Relaxed structures from a DFT study of (3-aminopropyl)triethoxysilane adsorbed on hydroxylated monoclinic HfO2(-111), with 2.3 terminal OH and 2.3 bridging OH per nm²

They can include metastable forms and reference structures, such as a clean host or a free molecule. Learned potentials proposed many of the starting structures, and made any amorphous part.

A slab (C9H35Hf36NO81Si), relaxed in r2SCAN+rVV10 with the first 45 atoms held:
163
Lattice="11.8704 0 0 -4.9449 11.0328 0 0 0 35" pbc="T T F"
H 5.751 0.775 5.004
H 0.148 4.439 5
H 6.411 8.122 5.001
O 6.536 0.742 5.556
O 0.933 4.409 5.553
O 7.196 8.091 5.554
H 7.313 2.317 5.789
H 1.708 5.995 5.787
H -3.897 9.674 5.787
O 7.827 3.063 6.194
O 2.221 6.74 6.193
O -3.384 10.418 6.194
O 10.59 0.437 6.717
O 4.985 4.115 6.717
O -0.62 7.793 6.717
O 4.18 0.523 6.891
O -1.425 4.201 6.891
O 4.84 7.878 6.891
O 1.743 1.992 7.309
Hf 9.5 2.307 7.263
O 8.008 5.67 7.308
Hf 3.895 5.984 7.263
O 2.403 9.348 7.307
Hf -1.71 9.662 7.263
Hf 6.26 0.164 7.485
O 8.253 0.694 7.528
Hf 3.756 2.563 7.468
Hf 0.655 3.841 7.484
O 2.648 4.372 7.528
Hf -1.849 6.241 7.467
Hf 6.92 7.519 7.484
O -2.957 8.05 7.527
Hf 4.416 9.918 7.467
Hf 0.508 0.409 7.787
Hf 6.774 4.087 7.787
Hf 1.168 7.764 7.787
O 5.817 2.115 8.188
O 0.213 5.793 8.187
O 6.478 9.47 8.187
O -0.555 2.245 8.378
O 5.71 5.923 8.378
O 0.104 9.6 8.378
O 8.502 3.201 8.729
O 2.897 6.879 8.728
O -2.708 10.556 8.728
O 3.7 2.771 9.432
O -1.907 6.432 9.434
O 4.357 10.11 9.431
O 6.608 0.147 9.785
O 1.008 3.826 9.792
O 7.276 7.513 9.798
O 0.204 0.293 9.943
O 6.47 3.984 9.945
O 0.86 7.65 9.934
Hf 5.491 1.984 10.292
Hf -0.105 5.648 10.288
Hf 6.149 9.331 10.287
Hf 0.382 9.626 10.539
O 4.223 0.41 10.606
Hf -0.272 2.279 10.581
O -1.375 4.089 10.629
Hf 5.997 5.962 10.591
O 4.883 7.768 10.617
O 9.624 1.676 10.676
O 4.026 5.36 10.7
O -1.602 9.031 10.665
Hf -2.697 10.857 10.739
Hf 8.516 3.498 10.755
Hf 2.911 7.169 10.757
Hf 8.356 0.12 10.967
Hf 2.756 3.795 10.987
Hf -2.85 7.458 10.979
O 1.775 1.793 11.336
O 2.413 9.144 11.341
O 8.049 5.468 11.353
O 7.236 1.962 11.495
O 1.633 5.632 11.509
O -3.987 9.313 11.543
O 4.544 2.989 11.842
O -1.04 6.684 11.834
O 5.213 10.341 11.835
O -0.291 2.509 12.611
O 6.033 6.265 12.616
O 0.336 9.855 12.577
O 8.809 3.51 12.949
O 3.196 7.219 12.949
O -2.397 10.864 12.895
O 3.055 11.022 13.033
O 2.402 3.638 13.072
O -3.17 7.365 13.074
Hf 1.466 1.685 13.488
Hf 7.703 5.351 13.513
Hf 2.115 9.039 13.481
O 5.603 1.362 13.743
Hf -3.62 9.299 13.721
Hf 7.598 1.907 13.774
Hf 4.486 3.198 13.806
O 0.004 5.071 13.806
Hf 2.012 5.596 13.804
Hf -1.091 6.896 13.782
Hf 5.16 10.585 13.785
O 6.3 8.759 13.894
O 0.263 0.086 14.008
O 6.508 3.729 13.997
O 0.902 7.454 14.016
Hf -0.605 10.829 14.04
Hf -1.279 3.508 14.134
Hf 4.973 7.193 14.157
O 4.065 5.193 14.278
O 9.658 1.505 14.383
O -2.336 5.388 14.475
O -1.619 8.932 14.486
O 3.896 9.101 14.489
O 3.267 1.632 14.564
O 0.534 2.7 15.085
O 1.063 10.061 15.107
O 6.717 6.243 15.153
H 1.049 3.439 15.488
H 1.577 10.819 15.487
O 7.341 1.338 15.746
O 1.81 5.08 15.767
O -3.736 8.975 15.976
H 8.167 1.098 16.175
O 4.885 7.235 16.228
H -2.831 8.737 16.222
H 2.644 5.088 16.253
N 10.128 3.343 16.427
H 7.731 4.088 16.441
H 9.2 2.942 16.548
H 4.143 3.323 16.502
H -2.573 6.124 16.488
H 7.519 8.461 16.549
H -1.08 2.601 16.639
H 2.896 7.64 16.607
H 5.895 3.172 16.746
H 3.975 9.827 16.73
Si 6.294 6.019 16.768
C 3.868 7.71 17.11
C 4.982 3.607 17.165
C 7.747 4.84 17.241
H -0.62 4.925 17.216
O 5.028 5.018 17.212
C 9.141 5.462 17.337
C -1.585 4.447 17.408
C 4.111 9.138 17.564
O 6.73 7.31 17.791
H 3.831 7.033 17.966
H 5.12 9.247 17.96
H 7.527 4.277 18.159
H -2.644 6.08 18.234
H 3.393 9.405 18.344
H -1.549 4.016 18.415
H 4.611 1.936 18.473
C 4.71 3.022 18.535
H 3.787 3.434 18.949
H 5.528 3.256 19.219
C 7.056 7.167 19.169
H 7.612 6.24 19.34
H 7.715 8 19.435
H 5.178 6.318 19.797
H 5.247 8.082 19.94
C 5.822 7.163 20.051
H 6.117 7.064 21.098

A slab (C9H35Hf36NO81Si), relaxed in r2SCAN+rVV10 with the first 45 atoms held:
163
Lattice="11.8704 0 0 -4.9449 11.0328 0 0 0 35" pbc="T T F"
H 5.751 0.775 5.004
H 0.148 4.439 5
H 6.411 8.122 5.001
O 6.536 0.742 5.556
O 0.933 4.409 5.553
O 7.196 8.091 5.554
H 7.313 2.317 5.789
H 1.708 5.995 5.787
H -3.897 9.674 5.787
O 7.827 3.063 6.194
O 2.221 6.74 6.193
O -3.384 10.418 6.194
O 10.59 0.437 6.717
O 4.985 4.115 6.717
O -0.62 7.793 6.717
O 4.18 0.523 6.891
O -1.425 4.201 6.891
O 4.84 7.878 6.891
O 1.743 1.992 7.309
Hf 9.5 2.307 7.263
O 8.008 5.67 7.308
Hf 3.895 5.984 7.263
O 2.403 9.348 7.307
Hf -1.71 9.662 7.263
Hf 6.26 0.164 7.485
O 8.253 0.694 7.528
Hf 3.756 2.563 7.468
Hf 0.655 3.841 7.484
O 2.648 4.372 7.528
Hf -1.849 6.241 7.467
Hf 6.92 7.519 7.484
O -2.957 8.05 7.527
Hf 4.416 9.918 7.467
Hf 0.508 0.409 7.787
Hf 6.774 4.087 7.787
Hf 1.168 7.764 7.787
O 5.817 2.115 8.188
O 0.213 5.793 8.187
O 6.478 9.47 8.187
O -0.555 2.245 8.378
O 5.71 5.923 8.378
O 0.104 9.6 8.378
O 8.502 3.201 8.729
O 2.897 6.879 8.728
O -2.708 10.556 8.728
O 3.701 2.768 9.434
O -1.909 6.452 9.438
O 4.359 10.114 9.432
O 6.612 0.151 9.783
O 1.006 3.828 9.792
O 7.282 7.5 9.799
O 0.206 0.296 9.939
O 6.472 3.977 9.94
O 0.865 7.659 9.943
Hf 5.492 1.975 10.293
Hf -0.13 5.669 10.319
Hf 6.161 9.327 10.296
Hf -0.27 2.28 10.536
Hf 6.003 5.957 10.546
O 4.222 0.415 10.601
O -1.387 4.088 10.608
O 4.889 7.768 10.619
Hf 0.389 9.638 10.566
O 9.62 1.684 10.668
O 4.02 5.358 10.669
Hf 2.907 7.175 10.743
O -1.577 9.034 10.697
Hf 8.509 3.495 10.751
Hf -2.693 10.845 10.751
Hf 8.362 0.122 10.973
Hf 2.756 3.798 10.973
Hf -2.823 7.455 11.018
O 1.77 1.792 11.343
O 2.424 9.155 11.348
O 8.037 5.469 11.369
O 7.227 1.946 11.512
O 1.635 5.632 11.505
O -3.961 9.302 11.512
O 5.213 10.377 11.829
O 4.552 2.996 11.853
O -1.066 6.651 11.879
O -0.278 2.548 12.566
O 5.975 6.175 12.58
O 0.382 9.951 12.603
O 8.795 3.506 12.915
O 3.221 7.204 12.903
O -2.4 10.894 12.927
O 2.412 3.667 13.069
O -3.178 7.324 13.132
O 3.097 11.017 13.074
Hf 1.468 1.684 13.478
Hf 7.728 5.342 13.517
Hf 2.134 9.042 13.483
O 6.238 8.735 13.652
O 5.599 1.399 13.826
Hf 7.593 1.916 13.804
Hf 4.487 3.221 13.81
O -0.011 5.067 13.792
Hf 1.979 5.616 13.756
Hf -3.626 9.29 13.783
Hf 5.155 10.557 13.79
Hf -1.142 6.885 13.938
O 0.913 7.46 13.89
O 0.235 0.1 13.991
Hf -1.268 3.465 14.029
O 6.509 3.763 14.038
Hf 5.009 7.152 14.022
Hf -0.613 10.839 14.113
O 9.681 1.565 14.41
O 4.039 5.242 14.409
O -1.578 8.97 14.435
O 3.234 1.693 14.545
O 9.493 5.281 14.597
O 3.928 9.018 14.575
O 0.416 2.705 15.111
O 6.67 6.395 15.106
O 1.1 9.99 15.112
H 0.935 3.455 15.486
H 7.175 7.157 15.497
H 1.606 10.727 15.539
O 7.399 1.266 15.736
O 7.823 8.748 15.69
O 1.719 5.108 15.754
H 0.073 7.875 16.07
H 8.259 1.201 16.161
H 5.224 2.303 16.206
H 2.567 5.051 16.204
N -0.445 7.003 16.172
H 1.223 0.447 16.275
H 0.262 6.279 16.34
H -3.436 9.018 16.389
H -2.237 7.723 16.945
O 4.466 0.595 16.981
C 4.759 1.999 17.146
H 3.819 2.544 17.284
C -1.394 7.124 17.288
C 1.289 0.289 17.351
H -1.784 6.128 17.507
H 0.562 9.1 17.487
H 6.505 10.035 17.452
O -2.712 10.248 17.595
H 11.098 0.731 17.66
H 1.663 1.215 17.8
C 6.857 10.964 17.903
H 6.642 1.682 18.1
Si -1.197 10.644 18.084
H 6.036 3.335 18.199
C 5.747 2.282 18.255
C -0.15 9.126 18.32
C -0.782 7.743 18.543
H -0.015 7.062 18.928
H 6.885 10.843 18.988
H 5.324 2.081 19.236
H 0.47 9.376 19.191
H -1.562 7.797 19.309
O 3.601 0.488 19.462
H -2.8 10.273 20.27
H 1.425 1.61 20.536
C 2.861 0.01 20.585
C 2.135 1.165 21.235
H -1.386 10.579 21.292
H 2.843 1.935 21.541
H 1.587 0.825 22.115

A slab (H12Hf36O78), relaxed in r2SCAN+rVV10 with the first 45 atoms held:
126
Lattice="11.8704 0 0 -4.9449 11.0328 0 0 0 28" pbc="T T F"
H 5.751 0.775 5.004
H 0.148 4.439 5
H 6.411 8.122 5.001
O 6.536 0.742 5.556
O 0.933 4.409 5.553
O 7.196 8.091 5.554
H 7.313 2.317 5.789
H 1.708 5.995 5.787
H -3.897 9.674 5.787
O 7.827 3.063 6.194
O 2.221 6.74 6.193
O -3.384 10.418 6.194
O 10.59 0.437 6.717
O 4.985 4.115 6.717
O -0.62 7.793 6.717
O 4.18 0.523 6.891
O -1.425 4.201 6.891
O 4.84 7.878 6.891
O 1.743 1.992 7.309
Hf 9.5 2.307 7.263
O 8.008 5.67 7.308
Hf 3.895 5.984 7.263
O 2.403 9.348 7.307
Hf -1.71 9.662 7.263
Hf 6.26 0.164 7.485
O 8.253 0.694 7.528
Hf 3.756 2.563 7.468
Hf 0.655 3.841 7.484
O 2.648 4.372 7.528
Hf -1.849 6.241 7.467
Hf 6.92 7.519 7.484
O -2.957 8.05 7.527
Hf 4.416 9.918 7.467
Hf 0.508 0.409 7.787
Hf 6.774 4.087 7.787
Hf 1.168 7.764 7.787
O 5.817 2.115 8.188
O 0.213 5.793 8.187
O 6.478 9.47 8.187
O -0.555 2.245 8.378
O 5.71 5.923 8.378
O 0.104 9.6 8.378
O 8.502 3.201 8.729
O 2.897 6.879 8.728
O -2.708 10.556 8.728
O 3.696 2.761 9.435
O -1.906 6.434 9.433
O 4.36 10.123 9.437
O 6.611 0.145 9.791
O 1.006 3.823 9.786
O 7.274 7.517 9.788
O 0.206 0.295 9.939
O 6.466 3.974 9.938
O 0.865 7.654 9.939
Hf 5.494 1.979 10.297
Hf -0.108 5.649 10.295
Hf 6.142 9.336 10.296
Hf -0.273 2.275 10.549
Hf 6 5.953 10.544
O 4.227 0.411 10.62
O -1.379 4.09 10.63
O 4.883 7.771 10.61
Hf 0.39 9.626 10.552
O 9.622 1.683 10.677
O 4.021 5.358 10.677
O -1.594 9.036 10.675
Hf -2.691 10.86 10.742
Hf 8.507 3.505 10.767
Hf 2.91 7.173 10.76
Hf 8.359 0.121 10.99
Hf 2.755 3.795 10.986
Hf -2.848 7.453 10.977
O 1.766 1.795 11.355
O 8.028 5.478 11.352
O 2.427 9.15 11.361
O 7.234 1.95 11.507
O 1.633 5.625 11.502
O -3.974 9.312 11.531
O 4.545 3.003 11.847
O -1.048 6.686 11.839
O 5.215 10.369 11.852
O -0.289 2.51 12.583
O 5.975 6.222 12.562
O 0.361 9.859 12.589
O 8.796 3.519 12.934
O 3.186 7.202 12.932
O -2.405 10.886 12.906
O 2.413 3.651 13.083
O -3.17 7.339 13.07
O 3.081 11.008 13.086
Hf 1.465 1.687 13.519
Hf 2.137 9.025 13.519
Hf 7.686 5.392 13.576
O 5.588 1.376 13.734
O -0.018 5.064 13.717
O 6.264 8.77 13.749
Hf -3.62 9.297 13.707
Hf 7.586 1.924 13.806
Hf 4.486 3.204 13.812
Hf 1.985 5.606 13.801
Hf -1.113 6.877 13.802
Hf 5.146 10.566 13.82
Hf -1.272 3.469 14.031
O 6.494 3.752 14.008
O 0.888 7.449 14.021
Hf -0.599 10.818 14.044
O 0.263 0.08 14.053
Hf 5.049 7.119 14.073
O 9.66 1.562 14.416
O 4.042 5.227 14.398
O -1.616 8.938 14.446
O 3.257 1.656 14.579
O -2.338 5.353 14.583
O 3.928 9.025 14.584
O 6.682 6.411 15.045
O 0.413 2.72 15.097
O 1.069 10.062 15.105
H 0.924 3.475 15.496
H 1.585 10.812 15.506
H 7.399 7.533 15.551
O 7.294 1.325 15.731
O 1.68 5.02 15.728
O 7.924 8.453 15.719
H -3.13 8.265 16.193
H 8.078 1.289 16.284
H 2.462 4.978 16.284

The free adsorbate (C9H23NO3Si), relaxed in r2SCAN+rVV10:
37
C9H23NO3Si
N 3.619 -1.561 -2.439
C 3.759 -0.453 -1.494
C 2.41 0.186 -1.197
C 1.414 -0.776 -0.537
Si -0.145 0.051 0.025
O 0.11 1.212 1.143
C 0.202 0.969 2.545
C -1.11 1.287 3.228
O -0.801 0.751 -1.291
C -1.92 1.637 -1.212
C -1.466 3.074 -1.329
O -1.173 -1.01 0.742
C -1.662 -2.178 0.086
C -2.868 -2.696 0.834
H 4.531 -1.911 -2.705
H 3.137 -2.335 -1.997
H 4.228 -0.748 -0.541
H 4.413 0.292 -1.954
H 2.572 1.05 -0.544
H 1.981 0.564 -2.129
H 1.875 -1.258 0.336
H 1.149 -1.581 -1.232
H 0.484 -0.073 2.737
H 1.004 1.607 2.929
H -1.896 0.63 2.856
H -1.395 2.322 3.033
H -1.022 1.15 4.308
H -2.463 1.481 -0.272
H -2.595 1.374 -2.032
H -0.926 3.226 -2.264
H -0.805 3.329 -0.5
H -2.325 3.748 -1.311
H -1.928 -1.941 -0.952
H -0.873 -2.939 0.061
H -2.603 -2.93 1.866
H -3.251 -3.602 0.36
H -3.661 -1.947 0.844
